Relaxed surfaces of Nb4BeNiMn6 (P-3m1)

Miller indices refer to the conventional cell with roughly a = 4.7 Å, c = 7.8 Å. A slab's termination, or an adsorbate's site, needn't be the most stable one. Unless it was free, the lattice is the bulk crystal's, which may come from another functional.

A (0001) slab (4 Be, 24 Mn, 16 Nb and 4 Ni atoms), relaxed in PBEsol:
48
Lattice="4.6823 0 0 0 8.1099 0 0 0 30.5349" pbc="T T F"
Be 0 8.1 7.602
Nb 2.341 6.839 8.046
Nb 0 2.635 8.078
Mn 1.203 0.702 9.339
Mn 3.479 0.702 9.339
Mn 2.341 2.719 9.316
Mn 1.169 4.733 9.304
Mn 3.513 4.733 9.304
Mn 0 6.687 9.324
Nb 2.341 6.748 10.842
Nb 0 2.716 10.852
Ni 2.341 4.06 11.317
Ni 0 8.1 11.319
Nb 2.341 1.348 11.82
Nb 0 5.411 11.827
Mn 0 1.387 13.326
Mn 1.141 3.36 13.323
Mn 3.541 3.36 13.323
Mn 2.341 5.441 13.323
Mn 1.203 7.417 13.326
Mn 3.479 7.417 13.326
Nb 2.341 1.35 14.738
Nb 0 5.408 14.737
Be 2.341 4.058 15.264
Be 0 8.106 15.27
Nb 0 2.705 15.797
Nb 2.341 6.757 15.798
Mn 1.2 0.695 17.212
Mn 3.482 0.695 17.212
Mn 2.341 2.668 17.209
Mn 1.138 4.748 17.209
Mn 3.544 4.748 17.209
Mn 0 6.724 17.212
Nb 0 2.707 18.715
Nb 2.341 6.754 18.708
Ni 2.341 4.065 19.216
Ni 0 8.105 19.218
Nb 2.341 1.339 19.683
Nb 0 5.417 19.693
Mn 0 1.336 21.219
Mn 1.138 3.353 21.196
Mn 3.544 3.353 21.196
Mn 2.341 5.477 21.211
Mn 1.172 7.431 21.231
Mn 3.51 7.431 21.231
Nb 2.341 1.42 22.457
Nb 0 5.325 22.489
Be 2.341 4.065 22.933

A (0001) slab (2 Be, 12 Mn, 8 Nb and 2 Ni atoms), relaxed in PBEsol with the first 10 atoms held:
24
Lattice="4.6823 0 0 -2.3411 4.055 0 0 0 30.0078" pbc="T T F"
Nb 2.341 1.352 11.831
Mn 0 1.386 13.322
Mn -1.141 3.362 13.322
Mn 1.141 3.362 13.322
Nb 2.341 1.352 14.74
Be 0 0 15.267
Nb 0 2.703 15.794
Mn 1.2 0.693 17.213
Mn 3.482 0.693 17.213
Mn 2.341 2.669 17.213
Be 0 0 7.618
Nb 0 2.703 8.021
Mn 1.2 0.693 9.345
Mn 3.482 0.693 9.345
Mn 2.341 2.669 9.345
Nb 0 2.703 10.853
Ni 0 0 11.325
Nb 0 2.703 18.702
Ni 0 0 19.224
Nb 2.341 1.352 19.688
Mn 0 1.368 21.228
Mn -1.156 3.371 21.228
Mn 1.156 3.371 21.228
Nb 2.341 1.352 22.43

A (10-10) slab (3 Be, 18 Mn, 12 Nb and 3 Ni atoms), relaxed in PBEsol:
36
Lattice="4.6823 0 0 0 7.8774 0 0 0 25.6617" pbc="T T F"
Nb 0 4.497 7.547
Mn 2.341 6.005 7.505
Nb 0 7.392 7.523
Mn 1.028 1.927 8.179
Mn 3.654 1.927 8.179
Ni 2.341 3.916 8.653
Be 2.341 0.028 8.814
Mn 1.175 5.942 9.452
Mn 3.507 5.942 9.452
Nb 0 3.453 10.124
Nb 0 0.501 10.163
Mn 2.341 1.953 10.155
Nb 2.341 4.43 11.449
Mn 0 5.933 11.467
Nb 2.341 7.348 11.475
Mn 1.205 1.944 12.15
Mn 3.478 1.944 12.15
Be 0 0 12.831
Ni 0 3.939 12.831
Mn 1.205 5.934 13.511
Mn 3.478 5.934 13.511
Nb 2.341 0.53 14.187
Mn 0 1.945 14.195
Nb 2.341 3.447 14.213
Nb 0 4.424 15.538
Mn 2.341 5.925 15.507
Nb 0 7.376 15.499
Mn 1.175 1.936 16.21
Mn 3.507 1.936 16.21
Be 2.341 7.85 16.848
Ni 2.341 3.961 17.008
Mn 1.028 5.951 17.483
Mn 3.654 5.951 17.483
Nb 0 0.486 18.139
Nb 0 3.38 18.115
Mn 2.341 1.872 18.157

A (10-11) slab (3 Be, 18 Mn, 12 Nb and 3 Ni atoms), relaxed in PBEsol with the first 12 atoms held:
36
Lattice="4.6823 0 0 2.3411 8.8598 0 0 0 25.0394" pbc="T T F"
Mn 1.141 3.101 10.995
Mn 3.541 3.101 10.995
Be 2.341 5.148 11.27
Mn 3.541 7.195 11.544
Mn 5.823 7.195 11.544
Nb 2.341 0.856 12.101
Nb 4.682 4.998 12.713
Mn 4.682 2.197 12.752
Ni 2.341 8.65 13.072
Nb 2.341 3.442 13.432
Mn 2.341 6.244 13.392
Nb 4.682 7.584 14.044
Mn 3.565 4.951 7.566
Mn 5.8 4.951 7.566
Be 4.682 6.982 7.794
Mn 1.082 0.128 8.071
Mn 3.6 0.128 8.071
Nb 4.682 2.71 8.546
Nb 2.341 6.84 8.988
Mn 2.341 4.034 9.135
Ni 2.341 1.654 9.439
Mn 4.682 8.126 9.808
Nb 4.682 5.318 9.858
Nb 4.682 0.568 10.437
Mn 1.187 1.231 14.635
Mn 3.495 1.231 14.635
Be 4.682 3.271 14.845
Mn 3.525 5.349 15.13
Mn 5.839 5.349 15.13
Nb 2.341 7.921 15.748
Nb 2.341 3.12 16.236
Mn 2.341 0.356 16.357
Ni 4.682 6.837 16.669
Mn 4.682 4.29 16.896
Nb 4.682 1.7 16.966
Nb 2.341 5.639 17.339

A (01-11) slab (3 Be, 18 Mn, 12 Nb and 3 Ni atoms), relaxed in PBEsol with the first 12 atoms held:
36
Lattice="4.6823 0 0 -2.3411 8.8598 0 0 0 25.0062" pbc="T T F"
Nb 0 5.529 10.995
Mn 0 8.352 11.024
Be 2.341 1.856 11.366
Mn 2.341 4.22 11.708
Nb 2.341 7.042 11.737
Nb 0 2.943 12.327
Mn 1.141 0.443 12.873
Mn 3.541 0.443 12.873
Ni 0 7.214 13.169
Mn -1.2 5.125 13.465
Mn 1.2 5.125 13.465
Nb 2.341 2.625 14.011
Nb 2.341 3.716 7.565
Mn 2.341 6.577 7.601
Be 0 0.14 7.906
Mn 0 2.449 8.099
Nb 0 5.259 8.195
Nb 2.341 1.058 8.713
Mn -1.116 7.478 9.188
Mn 1.116 7.478 9.188
Ni 2.341 5.369 9.599
Mn 1.151 3.268 9.851
Mn 3.531 3.268 9.851
Nb 0 0.774 10.397
Mn 0 1.36 14.64
Nb 2.341 7.428 14.6
Be 0 3.695 14.928
Mn 0 6.035 15.332
Nb 2.341 0.068 15.534
Nb 2.341 4.744 15.875
Mn 1.226 2.364 16.449
Mn 3.457 2.364 16.449
Ni 0 0.242 16.707
Mn -1.206 6.916 16.931
Mn 1.206 6.916 16.931
Nb 0 4.275 17.4

A (11-22) slab (6 Be, 36 Mn, 24 Nb and 6 Ni atoms), relaxed in PBEsol with the first 24 atoms held:
72
Lattice="8.1099 0 0 0 9.1639 0 0 0 26.13" pbc="T T F"
Nb 1.352 2.73 11.415
Nb 2.703 7.333 11.427
Mn 4.748 5.469 11.647
Mn 3.362 0.897 11.722
Mn 7.417 0.928 11.671
Be 4.055 3.183 11.684
Mn 0.693 5.438 11.698
Ni 0 7.765 11.684
Nb 5.407 8.197 11.941
Nb 6.758 3.636 11.954
Mn 1.386 0.314 12.703
Mn 2.669 4.855 12.678
Nb 5.407 1.534 13.427
Nb 6.758 6.137 13.44
Be 0 1.987 13.697
Mn 4.748 4.242 13.71
Mn 0.693 4.273 13.659
Ni 4.055 6.569 13.697
Mn 3.362 8.895 13.683
Mn 7.417 8.865 13.734
Nb 2.703 2.44 13.966
Nb 1.352 7.001 13.954
Mn 6.724 3.659 14.691
Mn 5.441 8.282 14.715
Nb 2.684 0.573 7.543
Nb 1.434 5.058 7.519
Ni 0.027 0.907 7.733
Mn 3.526 3.233 7.811
Mn 7.399 3.25 7.815
Be 4.055 5.544 7.764
Mn 0.676 7.729 7.778
Mn 4.904 7.762 7.8
Nb 5.399 1.388 7.949
Nb 6.815 5.919 7.964
Mn 2.684 7.315 8.516
Mn 1.382 2.743 8.563
Nb 5.433 3.932 9.395
Nb 6.734 8.518 9.366
Mn 0.664 6.652 9.625
Mn 3.37 2.131 9.654
Mn 7.418 2.101 9.7
Be 0.027 4.372 9.684
Mn 4.742 6.651 9.673
Ni 4.025 8.98 9.696
Nb 1.344 0.249 9.939
Nb 2.695 4.854 9.938
Mn 5.434 1.505 10.679
Mn 6.736 6.048 10.658
Nb 1.371 0.335 15.448
Nb 2.697 4.932 15.458
Be 4.052 0.796 15.717
Mn 0.699 3.054 15.717
Mn 4.748 3.084 15.684
Ni 0.006 5.359 15.714
Mn 7.444 7.698 15.7
Mn 3.375 7.698 15.757
Nb 6.771 1.257 15.947
Nb 5.416 5.835 15.956
Mn 2.68 2.426 16.803
Mn 1.386 7.07 16.823
Nb 5.446 8.397 17.43
Nb 6.741 3.776 17.471
Be 0.016 8.797 17.647
Mn 4.754 1.844 17.689
Mn 0.679 1.877 17.665
Ni 4.05 4.21 17.672
Mn 3.335 6.532 17.656
Mn 7.429 6.494 17.728
Nb 2.716 0.066 17.917
Nb 1.37 4.534 17.895
Mn 6.731 1.426 18.417
Mn 5.486 6.054 18.38

A (11-20) slab (5 Be, 30 Mn, 20 Nb and 5 Ni atoms), relaxed in PBEsol with the first 24 atoms held:
60
Lattice="7.8774 0 0 0 8.1099 0 0 0 25.3447" pbc="T T F"
Mn 5.932 0.693 10.872
Mn 1.946 3.362 10.931
Mn 5.932 4.748 10.931
Mn 1.946 7.417 10.872
Be 0 0 12.072
Ni 3.939 0 12.072
Mn 1.946 1.386 12.072
Nb 4.441 2.703 12.072
Nb 7.35 2.703 12.072
Nb 0.527 5.407 12.072
Nb 3.436 5.407 12.072
Mn 5.932 6.724 12.072
Mn 1.946 3.362 13.213
Mn 5.932 4.748 13.213
Mn 5.932 0.693 13.272
Mn 1.946 7.417 13.272
Nb 0.527 1.352 14.413
Nb 3.436 1.352 14.413
Mn 5.932 2.669 14.413
Be 0 4.055 14.413
Ni 3.939 4.055 14.413
Mn 1.946 5.441 14.413
Nb 4.441 6.758 14.413
Nb 7.35 6.758 14.413
Be 0 0 7.546
Ni 3.939 0 7.498
Nb 4.455 2.708 7.48
Nb 7.357 2.705 7.505
Nb 0.521 5.405 7.505
Nb 3.422 5.402 7.48
Mn 1.964 1.363 7.628
Mn 5.913 6.747 7.628
Mn 1.918 3.367 8.411
Mn 5.96 4.743 8.411
Mn 5.943 0.762 8.5
Mn 1.934 7.348 8.5
Nb 3.427 1.366 9.741
Be 0 4.055 9.723
Ni 3.939 4.055 9.7
Nb 4.451 6.744 9.741
Nb 0.528 1.356 9.758
Mn 5.939 2.684 9.756
Mn 1.938 5.426 9.756
Nb 7.349 6.754 9.758
Mn 5.939 0.686 15.553
Mn 1.948 3.432 15.604
Mn 5.929 4.678 15.604
Mn 1.938 7.424 15.553
Be 0 0 16.684
Ni 3.939 0 16.74
Mn 1.945 1.395 16.826
Nb 4.417 2.653 16.766
Nb 7.391 2.659 16.774
Nb 0.487 5.451 16.774
Nb 3.461 5.457 16.766
Mn 5.932 6.715 16.826
Mn 5.985 0.809 17.69
Mn 1.936 3.355 17.691
Mn 5.941 4.755 17.691
Mn 1.892 7.301 17.69

A (01-12) slab (4 Be, 24 Mn, 16 Nb and 4 Ni atoms), relaxed in PBEsol:
48
Lattice="4.6823 0 0 0 11.306 0 0 0 25.8607" pbc="T T F"
Nb 0 5.126 7.698
Mn 1.194 7.565 7.868
Mn 3.489 7.565 7.868
Nb 2.341 9.963 8.213
Mn 0 2.398 8.462
Be 0 0.02 8.74
Ni 2.341 5.671 8.71
Mn 0 8.987 9.1
Nb 2.341 1.338 9.241
Mn 1.21 3.762 9.598
Mn 3.472 3.762 9.598
Nb 0 6.274 10.068
Nb 2.341 7.945 10.247
Mn 1.19 10.452 10.566
Mn 3.492 10.452 10.566
Nb 0 1.589 10.916
Mn 2.341 5.28 11.118
Be 2.341 2.91 11.495
Ni 0 8.569 11.528
Mn 2.341 0.553 11.911
Nb 0 4.237 12.079
Mn 1.196 6.684 12.496
Mn 3.486 6.684 12.496
Nb 2.341 9.18 12.844
Nb 0 10.852 13.016
Mn 1.145 2.042 13.365
Mn 3.537 2.042 13.365
Nb 2.341 4.489 13.782
Mn 0 8.173 13.949
Ni 2.341 0.158 14.332
Be 0 5.816 14.366
Mn 0 3.446 14.743
Nb 2.341 7.137 14.945
Mn 1.151 9.58 15.295
Mn 3.532 9.58 15.295
Nb 0 0.781 15.613
Nb 2.341 2.452 15.793
Mn 1.131 4.964 16.262
Mn 3.551 4.964 16.262
Nb 0 7.388 16.62
Mn 2.341 11.045 16.761
Be 2.341 8.706 17.121
Ni 0 3.055 17.151
Mn 2.341 6.329 17.399
Nb 0 10.069 17.648
Mn 1.148 1.161 17.993
Mn 3.535 1.161 17.993
Nb 2.341 3.6 18.163

A (20-21) slab (6 Be, 36 Mn, 24 Nb and 6 Ni atoms), relaxed in PBEsol with the first 26 atoms held:
72
Lattice="4.6823 0 0 2.3411 16.2683 0 0 0 26.1023" pbc="T T F"
Ni 2.341 2.804 10.858
Nb 2.341 15.431 11.317
Nb 4.682 11.256 11.638
Mn 2.341 0.528 11.704
Mn 3.541 8.675 11.654
Mn 5.823 8.675 11.654
Be 2.341 6.618 11.84
Nb 4.682 1.98 12.042
Mn 1.141 4.561 12.026
Mn 3.541 4.561 12.026
Mn 2.341 12.708 11.977
Nb 4.682 14.073 12.363
Ni 2.341 10.432 12.822
Nb 4.682 6.792 13.28
Mn 1.2 0.036 13.617
Mn 3.482 0.036 13.617
Nb 2.341 2.617 13.602
Mn 2.341 8.157 13.667
Be 2.341 14.247 13.804
Mn 4.682 4.069 13.94
Nb 4.682 9.609 14.006
Mn 3.541 12.19 13.99
Mn 5.823 12.19 13.99
Nb 2.341 5.434 14.327
Ni 4.682 1.793 14.785
Nb 4.682 14.42 15.244
Nb 4.682 16.238 7.486
Nb 2.341 12.346 7.82
Mn 4.682 1.477 7.876
Mn 3.397 9.682 7.897
Mn 5.968 9.682 7.897
Be 4.682 7.602 8.011
Mn 4.682 13.873 8.078
Nb 2.341 2.884 8.178
Mn 1.135 5.503 8.207
Mn 3.547 5.503 8.207
Nb 2.341 15.066 8.526
Ni 4.682 11.498 8.79
Nb 2.341 7.727 9.23
Mn 1.167 1.027 9.675
Mn 3.516 1.027 9.675
Nb 4.682 3.603 9.654
Mn 4.682 9.179 9.727
Be 4.682 15.266 9.914
Mn 2.341 5.059 10.012
Nb 2.341 10.615 10.087
Mn 3.515 13.201 10.074
Mn 5.85 13.201 10.074
Nb 4.682 6.457 10.411
Mn 1.168 7.667 15.569
Mn 3.514 7.667 15.569
Nb 2.341 10.25 15.552
Mn 2.341 15.826 15.635
Be 4.682 5.595 15.738
Nb 2.341 0.996 15.944
Mn 4.682 11.689 15.917
Mn 1.174 3.562 15.973
Mn 3.508 3.562 15.973
Nb 2.341 13.131 16.421
Ni 4.682 9.374 16.845
Nb 2.341 5.815 17.125
Nb 4.682 1.671 17.544
Mn 4.682 7.02 17.547
Mn 3.491 15.332 17.488
Mn 5.873 15.332 17.488
Be 4.682 13.275 17.636
Mn 3.392 11.182 17.749
Mn 5.972 11.182 17.749
Mn 2.341 3.189 17.83
Nb 2.341 8.536 17.823
Nb 4.682 4.552 18.15
Ni 2.341 0.932 18.446

A (10-12) slab (4 Be, 24 Mn, 16 Nb and 4 Ni atoms), relaxed in PBEsol:
48
Lattice="4.6823 0 0 0 11.306 0 0 0 25.8955" pbc="T T F"
Nb 0 3.058 7.675
Mn 1.214 0.771 7.925
Mn 3.469 0.771 7.925
Nb 2.341 9.577 8.24
Mn 0 5.845 8.483
Ni 0 8.222 8.697
Be 2.341 2.524 8.835
Mn 0 10.652 9.149
Nb 2.341 6.883 9.231
Mn 1.216 4.393 9.549
Mn 3.466 4.393 9.549
Nb 0 1.954 10.111
Nb 2.341 0.266 10.278
Mn 1.177 9.127 10.592
Mn 3.505 9.127 10.592
Nb 0 6.641 10.878
Mn 2.341 2.924 11.145
Ni 2.341 5.344 11.511
Be 0 10.963 11.555
Mn 2.341 7.724 11.941
Nb 0 4.019 12.094
Mn 1.194 1.511 12.499
Mn 3.489 1.511 12.499
Nb 2.341 10.372 12.893
Nb 0 8.674 13.003
Mn 1.148 6.229 13.397
Mn 3.535 6.229 13.397
Nb 2.341 3.721 13.801
Mn 0 0.016 13.954
Be 2.341 8.083 14.34
Ni 0 2.396 14.384
Mn 0 4.816 14.75
Nb 2.341 1.098 15.017
Mn 1.164 9.919 15.304
Mn 3.518 9.919 15.304
Nb 0 7.473 15.618
Nb 2.341 5.786 15.785
Mn 1.125 3.347 16.346
Mn 3.557 3.347 16.346
Nb 0 0.856 16.664
Mn 2.341 8.393 16.747
Be 0 5.216 17.061
Ni 2.341 10.824 17.199
Mn 2.341 1.895 17.412
Nb 0 9.469 17.655
Mn 1.128 6.969 17.971
Mn 3.555 6.969 17.971
Nb 2.341 4.682 18.22

A (01-13) slab (5 Be, 30 Mn, 20 Nb and 5 Ni atoms), relaxed in PBEsol with the first 20 atoms held:
60
Lattice="4.6823 0 0 -2.3411 14.4927 0 0 0 25.5781" pbc="T T F"
Nb 0 6.406 10.751
Mn 1.141 3.88 10.89
Mn 3.541 3.88 10.89
Nb 2.341 1.421 10.988
Mn 2.341 12.272 11.576
Ni 0 8.948 11.798
Mn 2.341 5.624 12.02
Nb 0 1.983 12.608
Mn -1.141 14.017 12.706
Mn 1.141 14.017 12.706
Nb 0 11.491 12.845
Be 2.341 3.404 12.9
Nb 2.341 9.809 12.955
Mn 1.2 7.283 13.094
Mn 3.482 7.283 13.094
Nb 0 4.825 13.192
Mn 2.341 1.183 13.78
Ni 2.341 12.352 14.002
Mn 0 9.028 14.224
Nb 2.341 5.386 14.812
Ni 0 2.373 7.544
Mn 0 13.445 7.823
Nb 2.341 9.719 8.288
Mn -1.166 7.276 8.441
Mn 1.166 7.276 8.441
Nb 2.341 2.893 8.532
Be 0 11.175 8.545
Nb 0 4.743 8.55
Mn 1.141 0.51 8.697
Mn 3.541 0.51 8.697
Nb 2.341 12.565 8.8
Mn 0 8.943 9.336
Ni 2.341 5.476 9.509
Mn 0 2.25 9.85
Nb 0 13.102 10.391
Mn -1.193 10.639 10.504
Mn 1.193 10.639 10.504
Be 0 0.01 10.704
Nb 2.341 8.081 10.658
Mn 1.156 2.936 14.901
Mn 3.526 2.936 14.901
Nb 0 0.402 15.036
Be 0 6.792 15.09
Nb 0 13.217 15.14
Mn -1.15 10.657 15.296
Mn 1.15 10.657 15.296
Nb 2.341 8.191 15.406
Mn 0 4.556 16.066
Ni 2.341 1.345 16.323
Mn 2.341 12.359 16.461
Nb 0 8.722 17.006
Mn 1.143 6.279 17.065
Mn 3.54 6.279 17.065
Nb 0 2.043 17.192
Nb 2.341 3.908 17.204
Be 2.341 10.125 17.251
Mn -1.172 14.02 17.354
Mn 1.172 14.02 17.354
Nb 0 11.583 17.509
Mn 2.341 7.855 17.964

A (10-13) slab (5 Be, 30 Mn, 20 Nb and 5 Ni atoms), relaxed in PBEsol with the first 24 atoms held:
60
Lattice="4.6823 0 0 2.3411 14.4927 0 0 0 25.1933" pbc="T T F"
Nb 2.341 7.83 10.566
Mn 3.541 10.328 10.724
Mn 5.823 10.328 10.724
Nb 4.682 12.815 10.803
Ni 4.682 6.423 10.878
Nb 4.682 0.03 10.953
Mn 1.141 2.517 11.033
Mn 3.541 2.517 11.033
Nb 2.341 5.015 11.191
Mn 4.682 8.669 11.798
Be 2.341 11.967 11.98
Mn 2.341 0.772 12.163
Nb 4.682 4.427 12.77
Mn 1.2 6.924 12.928
Mn 3.482 6.924 12.928
Nb 2.341 9.412 13.007
Ni 2.341 3.019 13.082
Nb 4.682 11.119 13.158
Mn 3.541 13.606 13.237
Mn 5.823 13.606 13.237
Nb 4.682 1.611 13.395
Mn 2.341 5.266 14.002
Be 4.682 8.563 14.185
Mn 2.341 11.861 14.367
Mn 2.341 0.785 7.581
Be 4.682 4.09 7.767
Mn 2.341 7.511 8.079
Nb 4.682 11.292 8.452
Nb 4.682 1.627 8.622
Mn 3.473 13.75 8.556
Mn 5.891 13.75 8.556
Ni 2.341 9.792 8.707
Nb 2.341 3.391 8.756
Mn 1.146 5.833 8.834
Mn 3.536 5.833 8.834
Nb 4.682 8.387 8.985
Mn 2.341 12.044 9.575
Be 2.341 0.868 9.811
Mn 4.682 4.15 10.003
Nb 2.341 1.031 14.979
Mn 1.137 3.529 15.146
Mn 3.545 3.529 15.146
Nb 4.682 6.018 15.206
Nb 2.341 7.698 15.334
Ni 2.341 14.124 15.253
Mn 3.509 10.201 15.45
Mn 5.856 10.201 15.45
Nb 4.682 12.721 15.61
Mn 4.682 1.826 16.349
Be 2.341 5.146 16.339
Mn 4.682 8.47 16.646
Nb 2.341 12.093 17.104
Mn 1.291 0.141 17.24
Mn 3.391 0.141 17.24
Nb 2.341 2.678 17.357
Ni 4.682 10.846 17.431
Nb 4.682 4.458 17.51
Mn 1.203 6.758 17.537
Mn 3.479 6.758 17.537
Nb 2.341 9.229 17.691

A (11-21) slab (5 Be, 30 Mn, 20 Nb and 5 Ni atoms), relaxed in PBEsol with the first 24 atoms held:
60
Lattice="8.1099 0 0 4.055 8.218 0 0 0 25.618" pbc="T T F"
Nb 9.462 6.379 10.749
Be 4.055 6.884 10.899
Nb 6.758 7.389 11.05
Mn 7.417 4.694 11.439
Mn 6.724 0.531 11.454
Mn 3.362 4.677 11.496
Nb 2.703 1.96 11.878
Ni 8.11 2.442 12.021
Nb 5.407 2.924 12.165
Mn 4.748 0.206 12.547
Mn 0.693 0.189 12.604
Mn 9.496 4.352 12.589
Nb 5.407 5.712 12.993
Be 8.11 6.217 13.144
Nb 10.813 6.722 13.294
Mn 3.362 4.027 13.683
Mn 7.417 4.01 13.74
Mn 6.724 8.082 13.698
Nb 6.758 1.293 14.122
Ni 4.055 1.775 14.266
Nb 1.352 2.257 14.409
Mn 5.441 3.685 14.833
Mn 8.803 7.74 14.848
Mn 4.748 7.757 14.791
Nb 2.848 3.264 7.553
Ni 8.149 3.692 7.664
Nb 5.467 4.259 7.796
Mn 0.763 1.537 8.275
Mn 4.994 1.599 8.253
Mn 9.541 5.563 8.299
Nb 5.451 7.038 8.578
Be 8.144 7.538 8.702
Nb 10.825 7.972 8.809
Mn 2.724 1.233 9.103
Mn 3.386 5.389 9.111
Mn 7.381 5.381 9.139
Nb 6.754 2.6 9.636
Ni 4.056 3.142 9.833
Nb 9.479 3.599 9.938
Mn 0.67 0.844 10.289
Mn 4.747 0.854 10.346
Mn 5.448 5.027 10.365
Nb 9.487 5.034 15.237
Be 4.059 5.549 15.379
Nb 6.763 6.067 15.494
Mn 7.423 3.363 15.921
Mn 3.445 3.366 15.996
Mn 10.787 7.407 16.012
Nb 2.661 0.669 16.469
Ni 8.133 1.089 16.494
Nb 5.458 1.524 16.678
Mn 8.755 7.113 16.995
Mn 4.773 7.003 17.051
Mn 9.482 3.079 17.169
Nb 5.46 4.458 17.413
Be 8.1 4.953 17.535
Nb 2.695 5.445 17.662
Mn 6.677 6.808 17.926
Mn 3.304 2.729 17.968
Mn 7.412 2.837 17.979

A (20-21) slab (12 Be, 72 Mn, 48 Nb and 12 Ni atoms), relaxed in PBEsol:
144
Lattice="4.6823 0 0 0 32.5366 0 0 0 26.5609" pbc="T T F"
Ni 0 3.642 7.656
Nb 2.341 0.015 7.983
Nb 0 16.199 7.978
Mn 0 1.389 8.294
Mn 1.289 9.708 8.341
Mn 3.393 9.708 8.341
Nb 2.341 12.367 8.29
Mn 1.056 25.955 8.333
Mn 3.626 25.955 8.333
Nb 0 28.603 8.289
Be 0 7.597 8.437
Mn 2.341 17.718 8.363
Be 2.341 23.866 8.429
Nb 2.341 2.895 8.561
Mn 1.182 5.528 8.593
Mn 3.501 5.528 8.593
Mn 0 13.874 8.573
Nb 0 19.114 8.634
Mn 1.207 21.758 8.628
Mn 3.475 21.758 8.628
Mn 2.341 30.112 8.584
Nb 2.341 15.051 9.046
Nb 0 31.305 9.028
Ni 0 11.508 9.266
Ni 2.341 27.762 9.256
Nb 2.341 7.735 9.642
Nb 0 23.985 9.643
Nb 2.341 19.856 10.082
Mn 1.166 1.014 10.155
Mn 3.517 1.014 10.155
Nb 0 3.591 10.151
Mn 0 9.182 10.155
Mn 1.176 17.27 10.165
Mn 3.507 17.27 10.165
Mn 2.341 25.439 10.155
Mn 2.341 5.025 10.429
Be 0 15.255 10.426
Mn 0 21.306 10.429
Be 2.341 31.525 10.408
Nb 2.341 10.624 10.538
Nb 0 26.877 10.534
Mn 1.167 13.197 10.575
Mn 3.515 13.197 10.575
Mn 1.174 29.456 10.565
Mn 3.508 29.456 10.565
Nb 0 6.455 10.834
Nb 2.341 22.717 10.823
Ni 2.341 2.779 11.318
Ni 0 19.049 11.31
Nb 0 31.69 11.842
Nb 2.341 15.43 11.858
Mn 1.152 8.676 12.072
Mn 3.53 8.676 12.072
Nb 0 11.238 12.092
Mn 1.187 24.937 12.067
Mn 3.495 24.937 12.067
Nb 2.341 27.502 12.085
Mn 2.341 0.518 12.203
Be 2.341 6.622 12.229
Mn 0 16.788 12.219
Be 0 22.883 12.229
Mn 1.142 4.562 12.447
Mn 3.54 4.562 12.447
Mn 1.205 20.818 12.44
Mn 3.478 20.818 12.44
Nb 0 1.969 12.504
Mn 2.341 12.718 12.477
Nb 2.341 18.26 12.485
Mn 0 28.976 12.474
Nb 0 14.058 12.871
Nb 2.341 30.322 12.86
Ni 2.341 10.437 13.281
Ni 0 26.697 13.28
Nb 0 6.811 13.701
Nb 2.341 23.075 13.69
Mn 1.199 0.035 14.114
Mn 3.483 0.035 14.114
Nb 2.341 2.628 14.057
Mn 2.341 8.157 14.087
Mn 1.137 16.315 14.121
Mn 3.546 16.315 14.121
Nb 0 18.873 14.076
Mn 0 24.415 14.084
Be 2.341 14.25 14.331
Mn 2.341 20.345 14.342
Be 0 30.511 14.332
Mn 0 4.079 14.358
Nb 0 9.631 14.476
Mn 1.154 12.197 14.494
Mn 3.529 12.197 14.494
Nb 2.341 25.895 14.469
Mn 1.189 28.458 14.489
Mn 3.494 28.458 14.489
Nb 2.341 5.443 14.719
Nb 0 21.703 14.703
Ni 0 1.818 15.243
Ni 2.341 18.084 15.251
Nb 0 14.417 15.738
Nb 2.341 30.679 15.727
Mn 1.167 7.678 15.996
Mn 3.515 7.678 15.996
Nb 2.341 10.256 16.027
Mn 1.174 23.937 15.986
Mn 3.508 23.937 15.986
Nb 0 26.51 16.023
Mn 2.341 15.827 16.131
Be 2.341 21.879 16.135
Mn 0 32.108 16.132
Be 0 5.609 16.153
Nb 2.341 1.005 16.41
Mn 1.175 3.583 16.406
Mn 3.507 3.583 16.406
Mn 0 11.694 16.406
Mn 1.165 19.863 16.396
Mn 3.517 19.863 16.396
Mn 2.341 27.952 16.406
Nb 0 17.277 16.479
Nb 2.341 13.149 16.918
Nb 0 29.398 16.919
Ni 0 9.371 17.305
Ni 2.341 25.625 17.295
Nb 2.341 5.828 17.533
Nb 0 22.082 17.515
Mn 1.134 15.375 17.933
Mn 3.548 15.375 17.933
Nb 2.341 18.019 17.926
Nb 0 1.702 17.999
Mn 0 7.022 17.977
Mn 2.341 23.259 17.988
Mn 1.16 31.606 17.968
Mn 3.523 31.606 17.968
Be 0 13.268 18.132
Be 2.341 29.536 18.124
Mn 1.285 11.179 18.228
Mn 3.397 11.179 18.228
Mn 0 19.415 18.198
Mn 1.052 27.425 18.219
Mn 3.63 27.425 18.219
Mn 2.341 3.208 18.267
Nb 2.341 8.53 18.272
Nb 0 24.767 18.271
Nb 0 4.581 18.578
Nb 2.341 20.934 18.583
Ni 2.341 0.954 18.905
